Relaxed structures: P63/mmc Al5C3N(0001) on F-43m ZnTe(110)

11 cells of Al5C3N(0001) on 4 of ZnTe(110), with [5-4-10] along [1-10]; the film is strained by +3.1% and −3.4% in the plane and +0.1% along its normal. The learned potential PET-MAD placed the film on the substrate, for up to three pairs of terminations. DFT then relaxed up to 6 Å on each side of the interface, with the rest of the substrate held and the rest of the film rigid, and the same atoms of each slab alone.

The interface (110 Al, 66 C, 22 N, 36 Te and 36 Zn atoms), relaxed in r2SCAN+rVV10:
270
Lattice="8.606 0 0 0 12.1707 0 0 0 53.76" pbc="T T F"
Te 2.148 4.4 7.305
Te 6.451 4.4 7.305
Te 2.148 10.485 7.305
Te 6.451 10.485 7.305
Zn 4.298 5.62 8.033
Zn 8.601 5.62 8.033
Zn 4.298 11.705 8.033
Zn 8.601 11.705 8.033
Zn 2.15 3.059 9.566
Zn 6.453 3.059 9.566
Zn 2.15 9.144 9.566
Zn 6.453 9.144 9.566
Te 4.3 1.528 9.671
Te 8.603 1.528 9.671
Te 4.3 7.613 9.671
Te 8.603 7.613 9.671
Te 2.152 4.547 11.774
Te 6.455 4.547 11.774
Zn 0.001 6.075 11.818
Zn 4.304 6.075 11.818
Te 2.152 10.633 11.774
Te 6.455 10.633 11.774
Zn 0.001 12.16 11.818
Zn 4.304 12.16 11.818
Te 0 1.521 13.94
Te 4.303 1.521 13.94
Zn 2.151 3.043 13.94
Zn 6.455 3.043 13.94
Te 0 7.607 13.94
Te 4.303 7.607 13.94
Zn 2.151 9.128 13.94
Zn 6.455 9.128 13.94
Zn 0 0 16.092
Zn 4.303 0 16.092
Te 2.151 4.564 16.092
Te 6.455 4.564 16.092
Zn 0 6.085 16.092
Zn 4.303 6.085 16.092
Te 2.151 10.649 16.092
Te 6.455 10.649 16.092
Te 0 1.521 18.243
Te 4.303 1.521 18.243
Zn 2.151 3.043 18.243
Zn 6.455 3.043 18.243
Te 0 7.607 18.243
Te 4.303 7.607 18.243
Zn 2.151 9.128 18.243
Zn 6.455 9.128 18.243
Zn 4.306 6.024 20.329
Te 2.161 10.727 20.316
Te 6.436 10.719 20.34
Zn 8.6 0.033 20.399
Te 2.16 4.505 20.425
Te 6.459 4.515 20.408
Zn 0.008 6.047 20.367
Zn 4.302 0.096 20.503
Te 4.294 7.688 22.375
Te 8.588 7.732 22.409
Zn 2.179 9.236 22.439
Zn 6.408 9.232 22.479
Te 0.009 1.528 22.576
Zn 2.263 2.926 22.579
Zn 6.368 2.963 22.564
Te 4.328 1.353 22.851
Zn 4.265 5.77 24.039
Zn 8.534 5.819 24.091
Zn 0.048 11.725 24.246
Te 6.395 4.509 24.696
Te 2.094 4.573 24.659
Te 2.215 10.433 24.726
Te 6.49 10.443 24.769
Zn 4.336 11.917 25.491
Al 6.946 9.345 27.521
C 4.309 0.102 27.625
Al 6.253 0.493 27.641
Al 3.009 1.642 27.608
Al 5.41 3.816 27.594
Al 2.252 4.899 27.551
Al 1.477 8.237 27.648
Al 8.512 2.705 27.671
Al 7.726 6.015 27.666
Al 4.605 7.113 27.691
Al 3.777 10.333 27.699
Al 0.699 11.525 27.7
C 8.207 7.878 27.847
C 1.165 1.226 27.879
C 6.644 2.339 27.917
C 3.54 3.453 27.884
C 0.381 4.554 27.908
C 5.859 5.667 27.942
C 2.728 6.762 27.878
C 5.092 8.961 27.917
C 7.438 11.183 27.939
C 1.929 10.078 28.026
Al 4.33 0.118 29.755
Al 1.201 1.221 29.824
Al 6.679 2.339 29.84
Al 3.572 3.445 29.811
Al 0.43 4.553 29.828
Al 2.762 6.734 29.814
Al 8.237 7.877 29.797
Al 5.143 8.956 29.838
Al 5.898 5.641 29.854
Al 1.97 10.06 29.913
Al 7.466 11.157 29.852
C 6.11 0.5 30.798
C 3.03 1.578 30.768
C 8.485 2.71 30.835
C 5.352 3.817 30.847
C 2.224 4.924 30.833
C 7.696 6.043 30.838
C 4.557 7.144 30.849
C 6.917 9.349 30.842
C 3.799 10.487 30.804
C 1.426 8.239 30.856
C 0.649 11.578 30.863
Al 7.941 0.884 31.824
Al 4.798 1.985 31.819
Al 1.657 3.13 31.822
Al 7.147 4.214 31.831
Al 4.011 5.316 31.832
Al 0.875 6.442 31.83
Al 6.373 7.527 31.831
Al 3.246 8.596 31.826
Al 0.09 9.73 31.841
Al 5.563 10.867 31.824
Al 2.467 11.968 31.824
C 7.952 0.882 33.743
C 4.822 1.989 33.743
C 1.693 3.095 33.743
C 7.17 4.202 33.743
C 4.04 5.308 33.743
C 0.911 6.414 33.743
C 6.387 7.521 33.743
C 3.258 8.627 33.743
C 0.128 9.734 33.743
C 5.605 10.84 33.743
C 2.475 11.947 33.743
Al 6.076 0.528 34.036
Al 2.946 1.635 34.036
Al 8.423 2.741 34.036
Al 5.293 3.848 34.036
Al 2.164 4.954 34.036
Al 7.641 6.06 34.036
Al 4.511 7.167 34.036
Al 1.382 8.273 34.036
Al 6.858 9.38 34.036
Al 3.729 10.486 34.036
Al 0.599 11.592 34.036
N 6.075 0.527 36.028
Al 7.946 0.885 36.028
N 2.946 1.634 36.028
Al 4.817 1.991 36.028
N 8.422 2.74 36.028
Al 1.687 3.098 36.028
N 5.293 3.847 36.028
Al 7.164 4.204 36.028
N 2.163 4.953 36.028
Al 4.034 5.311 36.028
N 7.64 6.06 36.028
Al 0.905 6.417 36.028
N 4.51 7.166 36.028
Al 6.381 7.523 36.028
N 1.381 8.272 36.028
Al 3.252 8.63 36.028
N 6.857 9.379 36.028
Al 0.123 9.736 36.028
N 3.728 10.485 36.028
Al 5.599 10.843 36.028
N 0.599 11.592 36.028
Al 2.47 11.949 36.028
Al 6.075 0.53 38.019
Al 2.946 1.636 38.019
Al 8.422 2.743 38.019
Al 5.293 3.849 38.019
Al 2.163 4.956 38.019
Al 7.64 6.062 38.019
Al 4.511 7.168 38.019
Al 1.381 8.275 38.019
Al 6.858 9.381 38.019
Al 3.728 10.488 38.019
Al 0.599 11.594 38.019
C 7.951 0.884 38.312
C 4.822 1.99 38.312
C 1.692 3.097 38.312
C 7.169 4.203 38.312
C 4.039 5.31 38.312
C 0.91 6.416 38.312
C 6.386 7.522 38.312
C 3.257 8.629 38.312
C 0.128 9.735 38.312
C 5.604 10.842 38.312
C 2.475 11.948 38.312
Al 7.923 0.898 40.23
Al 4.793 2.004 40.23
Al 1.664 3.11 40.23
Al 7.14 4.217 40.23
Al 4.011 5.323 40.23
Al 0.881 6.43 40.23
Al 6.358 7.536 40.23
Al 3.229 8.643 40.23
Al 0.099 9.749 40.23
Al 5.576 10.855 40.23
Al 2.446 11.962 40.23
C 6.122 0.513 41.224
C 2.992 1.62 41.224
C 8.469 2.726 41.224
C 5.339 3.833 41.224
C 2.21 4.939 41.224
C 7.686 6.046 41.224
C 4.557 7.152 41.224
C 1.427 8.258 41.224
C 6.904 9.365 41.224
C 3.775 10.471 41.224
C 0.645 11.578 41.224
Al 4.327 0.125 42.217
Al 1.198 1.231 42.217
Al 6.674 2.338 42.217
Al 3.545 3.444 42.217
Al 0.415 4.55 42.217
Al 5.892 5.657 42.217
Al 2.763 6.763 42.217
Al 8.239 7.87 42.217
Al 5.11 8.976 42.217
Al 1.98 10.083 42.217
Al 7.457 11.189 42.217
C 4.31 0.13 44.127
C 1.18 1.236 44.127
C 6.657 2.343 44.127
C 3.527 3.449 44.127
C 0.398 4.556 44.127
C 5.875 5.662 44.127
C 2.745 6.769 44.127
C 8.222 7.875 44.127
C 5.092 8.981 44.127
C 1.963 10.088 44.127
C 7.439 11.194 44.127
Al 6.188 0.484 44.449
Al 3.058 1.591 44.449
Al 8.535 2.697 44.449
Al 5.405 3.804 44.449
Al 2.276 4.91 44.449
Al 7.753 6.016 44.449
Al 4.623 7.123 44.449
Al 1.494 8.229 44.449
Al 6.97 9.336 44.449
Al 3.841 10.442 44.449
Al 0.711 11.549 44.449
Al 4.32 0.126 46.338
Al 1.19 1.232 46.338
Al 6.667 2.339 46.338
Al 3.537 3.445 46.338
Al 0.408 4.552 46.338
Al 5.884 5.658 46.338
Al 2.755 6.764 46.338
Al 8.231 7.871 46.338
Al 5.102 8.977 46.338
Al 1.972 10.084 46.338
Al 7.449 11.19 46.338
N 6.185 0.484 46.477
N 3.055 1.591 46.477
N 8.532 2.697 46.477
N 5.402 3.804 46.477
N 2.273 4.91 46.477
N 7.749 6.017 46.477
N 4.62 7.123 46.477
N 1.49 8.229 46.477
N 6.967 9.336 46.477
N 3.838 10.442 46.477
N 0.708 11.549 46.477

The strained slab of P63/mmc Al5C3N(0001) alone (110 Al, 66 C and 22 N atoms), relaxed in r2SCAN+rVV10:
198
Lattice="8.606 0 0 0 12.1707 0 0 0 32" pbc="T T F"
Al 6.167 0.482 6.602
Al 3.038 1.589 6.602
Al 8.515 2.695 6.602
Al 5.385 3.801 6.602
Al 2.255 4.908 6.602
Al 7.732 6.014 6.602
Al 4.603 7.121 6.602
Al 1.473 8.227 6.602
Al 6.95 9.334 6.602
Al 3.821 10.44 6.602
Al 0.691 11.546 6.602
C 4.295 0.126 6.83
C 1.166 1.232 6.83
C 6.643 2.338 6.83
C 3.514 3.446 6.83
C 0.384 4.552 6.83
C 5.861 5.658 6.83
C 2.731 6.765 6.83
C 8.207 7.871 6.83
C 5.078 8.977 6.83
C 1.949 10.084 6.83
C 7.425 11.191 6.83
Al 4.326 0.116 8.766
Al 1.197 1.222 8.767
Al 6.674 2.328 8.766
Al 3.544 3.435 8.766
Al 0.415 4.541 8.766
Al 5.891 5.648 8.767
Al 2.762 6.754 8.767
Al 8.238 7.861 8.766
Al 5.109 8.967 8.767
Al 1.98 10.073 8.767
Al 7.456 11.18 8.766
C 6.122 0.505 9.769
C 2.993 1.611 9.77
C 8.47 2.717 9.769
C 5.34 3.824 9.769
C 2.211 4.93 9.769
C 7.687 6.037 9.769
C 4.558 7.143 9.769
C 1.428 8.249 9.769
C 6.905 9.356 9.77
C 3.775 10.462 9.769
C 0.646 11.569 9.769
Al 7.918 0.894 10.765
Al 4.788 2 10.765
Al 1.659 3.107 10.765
Al 7.135 4.213 10.765
Al 4.006 5.32 10.765
Al 0.876 6.426 10.765
Al 6.353 7.532 10.765
Al 3.223 8.639 10.765
Al 0.094 9.745 10.765
Al 5.571 10.852 10.765
Al 2.441 11.958 10.765
C 7.939 0.885 12.681
C 4.81 1.991 12.681
C 1.68 3.098 12.681
C 7.157 4.204 12.681
C 4.027 5.311 12.681
C 0.898 6.417 12.681
C 6.374 7.524 12.681
C 3.245 8.63 12.681
C 0.116 9.736 12.681
C 5.592 10.843 12.681
C 2.463 11.949 12.681
Al 6.063 0.531 12.974
Al 2.934 1.637 12.974
Al 8.41 2.744 12.974
Al 5.281 3.85 12.974
Al 2.151 4.956 12.974
Al 7.628 6.063 12.974
Al 4.498 7.169 12.974
Al 1.369 8.276 12.974
Al 6.846 9.382 12.974
Al 3.716 10.489 12.974
Al 0.587 11.595 12.974
N 6.062 0.53 14.966
Al 7.934 0.887 14.966
N 2.933 1.636 14.966
Al 4.804 1.994 14.966
N 8.409 2.743 14.966
Al 1.675 3.1 14.966
N 5.28 3.849 14.966
Al 7.151 4.207 14.966
N 2.151 4.956 14.966
Al 4.022 5.313 14.966
N 7.627 6.062 14.966
Al 0.892 6.42 14.966
N 4.498 7.169 14.966
Al 6.369 7.526 14.966
N 1.368 8.275 14.966
Al 3.239 8.632 14.966
N 6.845 9.382 14.966
Al 0.11 9.739 14.966
N 3.715 10.488 14.966
Al 5.586 10.845 14.966
N 0.586 11.594 14.966
Al 2.457 11.952 14.966
Al 6.062 0.533 16.957
Al 2.933 1.639 16.957
Al 8.41 2.745 16.957
Al 5.28 3.852 16.957
Al 2.151 4.958 16.957
Al 7.627 6.065 16.957
Al 4.498 7.171 16.957
Al 1.368 8.278 16.957
Al 6.845 9.384 16.957
Al 3.715 10.49 16.957
Al 0.586 11.597 16.957
C 7.938 0.886 17.25
C 4.809 1.993 17.25
C 1.68 3.099 17.25
C 7.156 4.206 17.25
C 4.027 5.312 17.25
C 0.897 6.419 17.25
C 6.374 7.525 17.25
C 3.244 8.632 17.25
C 0.115 9.738 17.25
C 5.591 10.844 17.25
C 2.462 11.951 17.25
Al 7.91 0.9 19.168
Al 4.781 2.007 19.168
Al 1.651 3.113 19.168
Al 7.128 4.22 19.168
Al 3.998 5.326 19.168
Al 0.869 6.432 19.168
Al 6.345 7.539 19.168
Al 3.216 8.645 19.168
Al 0.086 9.752 19.168
Al 5.563 10.858 19.168
Al 2.433 11.964 19.168
C 6.109 0.516 20.162
C 2.979 1.622 20.162
C 8.456 2.729 20.162
C 5.327 3.835 20.162
C 2.197 4.942 20.162
C 7.674 6.048 20.162
C 4.544 7.155 20.162
C 1.415 8.261 20.162
C 6.891 9.367 20.162
C 3.762 10.474 20.162
C 0.632 11.58 20.162
Al 4.315 0.127 21.155
Al 1.185 1.234 21.155
Al 6.662 2.34 21.155
Al 3.532 3.447 21.155
Al 0.403 4.553 21.155
Al 5.879 5.659 21.155
Al 2.75 6.766 21.155
Al 8.226 7.872 21.155
Al 5.097 8.979 21.155
Al 1.968 10.085 21.155
Al 7.444 11.192 21.155
C 4.297 0.133 23.065
C 1.168 1.239 23.065
C 6.644 2.345 23.065
C 3.515 3.452 23.065
C 0.385 4.558 23.065
C 5.862 5.665 23.065
C 2.732 6.771 23.065
C 8.209 7.878 23.065
C 5.079 8.984 23.065
C 1.95 10.091 23.065
C 7.426 11.197 23.065
Al 6.175 0.487 23.387
Al 3.046 1.593 23.387
Al 8.522 2.7 23.387
Al 5.393 3.806 23.387
Al 2.263 4.913 23.387
Al 7.74 6.019 23.387
Al 4.61 7.126 23.387
Al 1.481 8.232 23.387
Al 6.957 9.338 23.387
Al 3.828 10.445 23.387
Al 0.699 11.551 23.387
Al 4.307 0.129 25.276
Al 1.177 1.235 25.276
Al 6.654 2.341 25.276
Al 3.525 3.448 25.276
Al 0.395 4.554 25.276
Al 5.872 5.661 25.276
Al 2.742 6.767 25.276
Al 8.219 7.873 25.276
Al 5.089 8.98 25.276
Al 1.96 10.086 25.276
Al 7.436 11.193 25.276
N 6.172 0.487 25.415
N 3.042 1.593 25.415
N 8.519 2.7 25.415
N 5.39 3.806 25.415
N 2.26 4.913 25.415
N 7.737 6.019 25.415
N 4.607 7.126 25.415
N 1.478 8.232 25.415
N 6.954 9.338 25.415
N 3.825 10.445 25.415
N 0.695 11.551 25.415

The interface (110 Al, 66 C, 22 N, 36 Te and 36 Zn atoms), relaxed in r2SCAN+rVV10:
270
Lattice="8.606 0 0 0 12.1707 0 0 0 53.76" pbc="T T F"
Te 2.148 4.4 7.08
Te 6.451 4.4 7.08
Te 2.148 10.485 7.08
Te 6.451 10.485 7.08
Zn 4.298 5.62 7.808
Zn 8.601 5.62 7.808
Zn 4.298 11.705 7.808
Zn 8.601 11.705 7.808
Zn 2.15 3.059 9.341
Zn 6.453 3.059 9.341
Zn 2.15 9.144 9.341
Zn 6.453 9.144 9.341
Te 4.3 1.528 9.445
Te 8.603 1.528 9.445
Te 4.3 7.613 9.445
Te 8.603 7.613 9.445
Te 2.152 4.547 11.549
Te 6.455 4.547 11.549
Te 2.152 10.633 11.549
Te 6.455 10.633 11.549
Zn 0.001 6.075 11.592
Zn 4.304 6.075 11.592
Zn 0.001 12.16 11.592
Zn 4.304 12.16 11.592
Te 0 1.521 13.715
Te 4.303 1.521 13.715
Zn 2.151 3.043 13.715
Zn 6.455 3.043 13.715
Te 0 7.607 13.715
Te 4.303 7.607 13.715
Zn 2.151 9.128 13.715
Zn 6.455 9.128 13.715
Zn 0 0 15.866
Zn 4.303 0 15.866
Te 2.151 4.564 15.866
Te 6.455 4.564 15.866
Zn 0 6.085 15.866
Zn 4.303 6.085 15.866
Te 2.151 10.649 15.866
Te 6.455 10.649 15.866
Te 0 1.521 18.018
Te 4.303 1.521 18.018
Zn 2.151 3.043 18.018
Zn 6.455 3.043 18.018
Te 0 7.607 18.018
Te 4.303 7.607 18.018
Zn 2.151 9.128 18.018
Zn 6.455 9.128 18.018
Zn 4.293 12.142 20.138
Zn 0 12.15 20.14
Te 2.161 4.559 20.173
Te 6.456 4.571 20.157
Zn 0.011 6.083 20.154
Zn 4.304 6.09 20.156
Te 2.144 10.617 20.191
Te 6.452 10.628 20.179
Te 8.604 1.565 22.247
Te 4.305 1.528 22.264
Zn 6.436 3.077 22.333
Te 4.304 7.618 22.314
Te 8.6 7.598 22.32
Zn 2.162 3.071 22.37
Zn 2.145 9.135 22.409
Zn 6.463 9.152 22.389
Zn 0.032 11.778 23.904
Zn 4.269 5.64 23.97
Zn 8.567 5.612 23.975
Zn 4.348 11.757 23.957
Te 2.123 4.379 24.632
Te 6.405 4.359 24.604
Te 6.514 10.527 24.616
Te 2.173 10.554 24.616
N 3.084 0.152 27.869
N 6.21 1.253 27.874
N 0.732 2.359 27.879
N 3.868 3.467 27.884
N 7.001 4.578 27.91
N 1.513 5.683 27.893
N 4.646 6.782 27.866
N 7.775 7.89 27.869
N 2.298 8.985 27.899
N 5.413 10.103 27.901
N 8.556 11.213 27.87
Al 8.076 0.897 28.021
Al 2.601 2.005 28.009
Al 5.735 3.111 28.004
Al 0.257 4.213 28.03
Al 3.381 5.319 28.021
Al 6.514 6.428 28.026
Al 1.035 7.534 28.03
Al 4.161 8.636 28.027
Al 7.286 9.746 27.989
Al 1.821 10.845 27.98
Al 4.948 11.96 28.028
Al 3.08 0.146 29.898
Al 6.213 1.255 29.904
Al 0.738 2.356 29.906
Al 3.871 3.463 29.902
Al 6.998 4.573 29.912
Al 1.518 5.681 29.913
Al 4.648 6.783 29.909
Al 7.776 7.898 29.904
Al 2.299 9 29.906
Al 5.429 10.103 29.906
Al 8.564 11.207 29.892
C 8.091 0.895 30.211
C 2.615 2.004 30.213
C 5.746 3.111 30.219
C 0.271 4.215 30.221
C 3.397 5.322 30.215
C 6.526 6.434 30.216
C 1.045 7.538 30.22
C 4.177 8.639 30.219
C 7.308 9.752 30.213
C 1.832 10.857 30.213
C 4.959 11.965 30.214
Al 8.065 0.886 32.126
Al 2.59 1.995 32.127
Al 5.719 3.101 32.131
Al 0.244 4.207 32.133
Al 3.373 5.314 32.13
Al 6.502 6.425 32.13
Al 1.023 7.53 32.131
Al 4.154 8.633 32.131
Al 7.285 9.743 32.127
Al 1.807 10.849 32.127
Al 4.935 11.955 32.128
C 3.143 0.175 33.126
C 6.273 1.282 33.126
C 0.796 2.388 33.126
C 3.926 3.494 33.126
C 7.055 4.601 33.126
C 1.579 5.707 33.126
C 4.708 6.814 33.126
C 7.838 7.92 33.126
C 2.361 9.027 33.126
C 5.491 10.133 33.126
C 0.014 11.239 33.126
Al 1.342 0.559 34.121
Al 4.472 1.665 34.121
Al 7.601 2.772 34.121
Al 2.125 3.878 34.121
Al 5.254 4.985 34.121
Al 8.383 6.091 34.121
Al 2.907 7.198 34.121
Al 6.037 8.304 34.121
Al 0.56 9.411 34.121
Al 3.689 10.517 34.121
Al 6.819 11.623 34.121
C 1.312 0.546 36.038
C 4.441 1.653 36.038
C 7.571 2.759 36.038
C 2.094 3.866 36.038
C 5.224 4.972 36.038
C 8.353 6.078 36.038
C 2.877 7.185 36.038
C 6.006 8.291 36.038
C 0.53 9.398 36.038
C 3.659 10.504 36.038
C 6.788 11.611 36.038
Al 3.188 0.192 36.333
Al 6.318 1.298 36.333
Al 0.841 2.405 36.333
Al 3.971 3.511 36.333
Al 7.1 4.617 36.333
Al 1.624 5.724 36.333
Al 4.753 6.83 36.333
Al 7.883 7.937 36.333
Al 2.406 9.043 36.333
Al 5.535 10.15 36.333
Al 0.059 11.256 36.333
N 3.188 0.192 38.324
Al 1.317 0.549 38.324
N 6.318 1.299 38.324
Al 4.447 1.656 38.324
N 0.841 2.405 38.324
Al 7.576 2.762 38.324
N 3.971 3.511 38.324
Al 2.1 3.868 38.324
N 7.1 4.618 38.324
Al 5.229 4.975 38.324
N 1.624 5.724 38.324
Al 8.359 6.081 38.324
N 4.753 6.831 38.324
Al 2.882 7.188 38.324
N 7.883 7.937 38.324
Al 6.012 8.294 38.324
N 2.406 9.044 38.324
Al 0.535 9.401 38.324
N 5.535 10.15 38.324
Al 3.665 10.507 38.324
N 0.059 11.256 38.324
Al 6.794 11.614 38.324
Al 3.189 0.194 40.317
Al 6.319 1.301 40.317
Al 0.842 2.407 40.317
Al 3.972 3.513 40.317
Al 7.101 4.62 40.317
Al 1.624 5.726 40.317
Al 4.754 6.833 40.317
Al 7.883 7.939 40.317
Al 2.407 9.046 40.317
Al 5.536 10.152 40.317
Al 0.06 11.258 40.317
C 1.313 0.549 40.61
C 4.442 1.655 40.61
C 7.572 2.761 40.61
C 2.095 3.868 40.61
C 5.224 4.974 40.61
C 8.354 6.081 40.61
C 2.877 7.187 40.61
C 6.007 8.294 40.61
C 0.53 9.4 40.61
C 3.66 10.506 40.61
C 6.789 11.613 40.61
Al 1.33 0.56 42.524
Al 4.459 1.667 42.524
Al 7.588 2.773 42.524
Al 2.112 3.88 42.524
Al 5.242 4.986 42.524
Al 8.371 6.092 42.524
Al 2.894 7.199 42.524
Al 6.024 8.305 42.524
Al 0.547 9.412 42.524
Al 3.677 10.518 42.524
Al 6.806 11.624 42.524
C 3.127 0.172 43.509
C 6.257 1.279 43.509
C 0.78 2.385 43.509
C 3.909 3.492 43.509
C 7.039 4.598 43.509
C 1.562 5.705 43.509
C 4.692 6.811 43.509
C 7.821 7.918 43.509
C 2.345 9.024 43.509
C 5.474 10.13 43.509
C 8.604 11.237 43.509
Al 8.057 0.894 44.514
Al 2.58 2 44.514
Al 5.71 3.107 44.514
Al 0.233 4.213 44.514
Al 3.363 5.32 44.514
Al 6.492 6.426 44.514
Al 1.016 7.532 44.514
Al 4.145 8.639 44.514
Al 7.274 9.745 44.514
Al 1.798 10.852 44.514
Al 4.927 11.958 44.514
C 8.077 0.901 46.455
C 2.6 2.007 46.455
C 5.729 3.113 46.455
C 0.253 4.22 46.455
C 3.382 5.326 46.455
C 6.512 6.433 46.455
C 1.035 7.539 46.455
C 4.165 8.646 46.455
C 7.294 9.752 46.455
C 1.818 10.858 46.455
C 4.947 11.965 46.455
Al 3.075 0.149 46.694
Al 6.204 1.256 46.694
Al 0.728 2.362 46.694
Al 3.857 3.468 46.694
Al 6.987 4.575 46.694
Al 1.51 5.681 46.694
Al 4.639 6.788 46.694
Al 7.769 7.894 46.694
Al 2.292 9 46.694
Al 5.422 10.107 46.694
Al 8.551 11.213 46.694

The strained slab of P63/mmc Al5C3N(0001) alone (110 Al, 66 C and 22 N atoms), relaxed in r2SCAN+rVV10:
198
Lattice="8.606 0 0 0 12.1707 0 0 0 32" pbc="T T F"
N 3.081 0.145 6.595
N 6.21 1.252 6.595
N 0.734 2.358 6.595
N 3.863 3.465 6.595
N 6.993 4.571 6.595
N 1.516 5.678 6.595
N 4.646 6.784 6.595
N 7.775 7.89 6.595
N 2.299 8.997 6.595
N 5.428 10.104 6.595
N 8.557 11.21 6.595
Al 8.077 0.894 6.732
Al 2.601 2 6.732
Al 5.73 3.107 6.732
Al 0.254 4.213 6.732
Al 3.383 5.319 6.732
Al 6.512 6.426 6.732
Al 1.036 7.532 6.732
Al 4.165 8.639 6.732
Al 7.295 9.745 6.732
Al 1.818 10.852 6.732
Al 4.948 11.958 6.732
Al 3.084 0.145 8.618
Al 6.213 1.252 8.618
Al 0.737 2.358 8.618
Al 3.866 3.465 8.618
Al 6.996 4.571 8.618
Al 1.519 5.677 8.618
Al 4.649 6.784 8.618
Al 7.778 7.89 8.618
Al 2.302 8.997 8.618
Al 5.431 10.103 8.618
Al 8.56 11.21 8.618
C 8.091 0.897 8.931
C 2.614 2.003 8.931
C 5.744 3.11 8.931
C 0.267 4.216 8.931
C 3.397 5.323 8.931
C 6.526 6.429 8.931
C 1.05 7.535 8.931
C 4.179 8.642 8.931
C 7.309 9.748 8.931
C 1.832 10.855 8.931
C 4.961 11.961 8.931
Al 8.066 0.888 10.844
Al 2.589 1.994 10.844
Al 5.719 3.101 10.844
Al 0.242 4.207 10.844
Al 3.372 5.314 10.844
Al 6.501 6.42 10.844
Al 1.025 7.527 10.844
Al 4.154 8.633 10.844
Al 7.284 9.739 10.844
Al 1.807 10.846 10.844
Al 4.937 11.952 10.844
C 3.143 0.173 11.841
C 6.273 1.28 11.841
C 0.796 2.386 11.841
C 3.926 3.493 11.841
C 7.055 4.599 11.841
C 1.579 5.705 11.841
C 4.708 6.812 11.841
C 7.838 7.918 11.841
C 2.361 9.025 11.841
C 5.491 10.131 11.841
C 0.014 11.238 11.841
Al 1.342 0.557 12.836
Al 4.472 1.664 12.836
Al 7.601 2.77 12.836
Al 2.125 3.877 12.836
Al 5.254 4.983 12.836
Al 8.383 6.089 12.836
Al 2.907 7.196 12.836
Al 6.037 8.302 12.836
Al 0.56 9.409 12.836
Al 3.689 10.515 12.836
Al 6.819 11.621 12.836
C 1.312 0.545 14.753
C 4.441 1.651 14.753
C 7.571 2.757 14.753
C 2.094 3.864 14.753
C 5.224 4.97 14.753
C 8.353 6.077 14.753
C 2.877 7.183 14.753
C 6.006 8.29 14.753
C 0.53 9.396 14.753
C 3.659 10.502 14.753
C 6.788 11.609 14.753
Al 3.188 0.19 15.048
Al 6.318 1.296 15.048
Al 0.841 2.403 15.048
Al 3.971 3.509 15.048
Al 7.1 4.616 15.048
Al 1.624 5.722 15.048
Al 4.753 6.829 15.048
Al 7.883 7.935 15.048
Al 2.406 9.041 15.048
Al 5.535 10.148 15.048
Al 0.059 11.254 15.048
N 3.188 0.19 17.04
Al 1.317 0.547 17.04
N 6.318 1.297 17.04
Al 4.447 1.654 17.04
N 0.841 2.403 17.04
Al 7.576 2.76 17.04
N 3.971 3.51 17.04
Al 2.1 3.867 17.04
N 7.1 4.616 17.04
Al 5.229 4.973 17.04
N 1.624 5.722 17.04
Al 8.359 6.08 17.04
N 4.753 6.829 17.04
Al 2.882 7.186 17.04
N 7.883 7.935 17.04
Al 6.012 8.292 17.04
N 2.406 9.042 17.04
Al 0.535 9.399 17.04
N 5.535 10.148 17.04
Al 3.665 10.505 17.04
N 0.059 11.255 17.04
Al 6.794 11.612 17.04
Al 3.189 0.192 19.032
Al 6.319 1.299 19.032
Al 0.842 2.405 19.032
Al 3.972 3.512 19.032
Al 7.101 4.618 19.032
Al 1.624 5.724 19.032
Al 4.754 6.831 19.032
Al 7.883 7.937 19.032
Al 2.407 9.044 19.032
Al 5.536 10.15 19.032
Al 0.06 11.257 19.032
C 1.313 0.547 19.325
C 4.442 1.653 19.325
C 7.572 2.76 19.325
C 2.095 3.866 19.325
C 5.224 4.972 19.325
C 8.354 6.079 19.325
C 2.877 7.185 19.325
C 6.007 8.292 19.325
C 0.53 9.398 19.325
C 3.66 10.505 19.325
C 6.789 11.611 19.325
Al 1.33 0.558 21.239
Al 4.459 1.665 21.239
Al 7.588 2.771 21.239
Al 2.112 3.878 21.239
Al 5.242 4.984 21.239
Al 8.371 6.091 21.239
Al 2.894 7.197 21.239
Al 6.024 8.303 21.239
Al 0.547 9.41 21.239
Al 3.677 10.516 21.239
Al 6.806 11.623 21.239
C 3.127 0.171 22.224
C 6.257 1.277 22.224
C 0.78 2.384 22.224
C 3.909 3.49 22.224
C 7.039 4.596 22.224
C 1.562 5.703 22.224
C 4.692 6.809 22.224
C 7.821 7.916 22.224
C 2.345 9.022 22.224
C 5.474 10.129 22.224
C 8.604 11.235 22.224
Al 8.057 0.892 23.229
Al 2.58 1.999 23.229
Al 5.71 3.105 23.229
Al 0.233 4.211 23.229
Al 3.363 5.318 23.229
Al 6.492 6.424 23.229
Al 1.016 7.531 23.229
Al 4.145 8.637 23.229
Al 7.274 9.744 23.229
Al 1.798 10.85 23.229
Al 4.927 11.956 23.229
C 8.077 0.899 25.17
C 2.6 2.005 25.17
C 5.729 3.112 25.17
C 0.253 4.218 25.17
C 3.382 5.324 25.17
C 6.512 6.431 25.17
C 1.035 7.537 25.17
C 4.165 8.644 25.17
C 7.294 9.75 25.17
C 1.818 10.857 25.17
C 4.947 11.963 25.17
Al 3.075 0.147 25.409
Al 6.204 1.254 25.409
Al 0.728 2.36 25.409
Al 3.857 3.466 25.409
Al 6.987 4.573 25.409
Al 1.51 5.679 25.409
Al 4.639 6.786 25.409
Al 7.769 7.892 25.409
Al 2.292 8.999 25.409
Al 5.422 10.105 25.409
Al 8.551 11.211 25.409
